Relaxed surfaces of ZrNbGe (P4/nmm)

Miller indices refer to the conventional cell with roughly a = 3.9 Å, c = 7.5 Å. A slab's termination, or an adsorbate's site, needn't be the most stable one. Unless it was free, the lattice is the bulk crystal's, which may come from another functional.

A (001) slab (2 Ge, 2 Nb and 2 Zr atoms), relaxed in r2SCAN:
6
Lattice="3.8499 0 0 0 3.8499 0 0 0 20.4925" pbc="T T F"
Zr 0.962 0.962 7.671
Ge 2.887 2.887 8.234
Nb 2.887 0.962 10.246
Nb 0.962 2.887 10.246
Ge 0.962 0.962 12.259
Zr 2.887 2.887 12.822

A (001) slab with C added as an adsorbate (1 C, 4 Ge, 4 Nb and 4 Zr atoms), relaxed in r2SCAN with the first 8 atoms held:
13
Lattice="3.8499 3.8499 0 -3.8499 3.8499 0 0 0 20.4925" pbc="T T F"
Zr 0.962 0.962 6.421
Zr 0.962 4.812 6.421
Ge -0.962 2.887 6.984
Ge 2.887 2.887 6.984
Nb -0.962 0.962 8.996
Nb -2.887 2.887 8.996
Nb 0.962 2.887 8.996
Nb -0.962 4.812 8.996
Ge -2.744 4.812 10.894
Ge 0.923 4.812 11.02
Zr -0.846 2.656 11.771
Zr 3.004 3.119 11.771
C 0.134 0.962 12.628

A (001) slab with C added as an adsorbate (1 C, 4 Ge, 4 Nb and 4 Zr atoms), relaxed in r2SCAN with the first 8 atoms held:
13
Lattice="3.8499 3.8499 0 -3.8499 3.8499 0 0 0 20.4925" pbc="T T F"
Zr 0.962 0.962 6.421
Zr 0.962 4.812 6.421
Ge -0.962 2.887 6.984
Ge 2.887 2.887 6.984
Nb -0.962 0.962 8.996
Nb -2.887 2.887 8.996
Nb 0.962 2.887 8.996
Nb -0.962 4.812 8.996
Ge 1.05 1.05 10.858
Ge 0.925 4.775 11.042
Zr -1.054 2.796 11.779
Zr 3.073 3.073 11.803
C 0.588 0.588 12.662
